Relaxed crystal structures

BeSiSb2 (I-42d), relaxed in r2SCAN+rVV10:
{"group": "I-42d", "cell": {"a": 5.795, "c": 11.588}, "sites": [["Be", "4a", 0, 0, 0], ["Si", "4b", 0, 0, 0.5], ["Sb", "8d", 0.2283, 0.25, 0.125]]}

MgSiN2 (Pna21), relaxed in r2SCAN+rVV10:
{"group": "Pna2_1", "cell": {"a": 5.263, "b": 6.447, "c": 4.977}, "sites": [["Mg", "4a", 0.0843, 0.1228, 0], ["Si", "4a", 0.0703, 0.6254, 0.0124], ["N", "4a", 0.0485, 0.5955, 0.3598], ["N", "4a", 0.109, 0.1555, 0.4227]]}

MgSnP2 (I-42d), relaxed in r2SCAN+rVV10:
{"group": "I-42d", "cell": {"a": 5.885, "c": 11.458}, "sites": [["Mg", "4a", 0, 0, 0], ["Sn", "4b", 0, 0, 0.5], ["P", "8d", 0.2533, 0.25, 0.125]]}

BaSiP2 (C2/c), relaxed in r2SCAN+rVV10:
{"group": "C2/c", "cell": {"a": 10.402, "b": 10.402, "c": 14.737, "beta": 100.17}, "sites": [["Ba", "8f", 0.0362, 0.1872, 0.3944], ["Ba", "8f", 0.2148, 0.4379, 0.1097], ["Si", "8f", 0.1029, 0.1887, 0.6666], ["Si", "8f", 0.1446, 0.4362, 0.8334], ["P", "4e", 0, 0.4313, 0.25], ["P", "4e", 0, 0.9436, 0.25], ["P", "8f", 0.0442, 0.3128, 0.9275], ["P", "8f", 0.2065, 0.0623, 0.5754], ["P", "8f", 0.2438, 0.1878, 0.2498]]}

BaSiN2 (Cmce), relaxed in r2SCAN+rVV10:
{"group": "Cmce", "cell": {"a": 5.6, "b": 11.363, "c": 7.574}, "sites": [["Ba", "8f", 0, 0.1644, 0.0646], ["Si", "8f", 0, 0.0491, 0.6403], ["N", "8e", 0.25, 0.4031, 0.25], ["N", "8f", 0, 0.1017, 0.4195]]}

MgCN2 (R-3m), relaxed in r2SCAN+rVV10:
{"group": "R-3m", "cell": {"a": 3.249, "c": 14.12}, "sites": [["Mg", "3a", 0, 0, 0], ["C", "3b", 0, 0, 0.5], ["N", "6c", 0, 0, 0.4134]]}
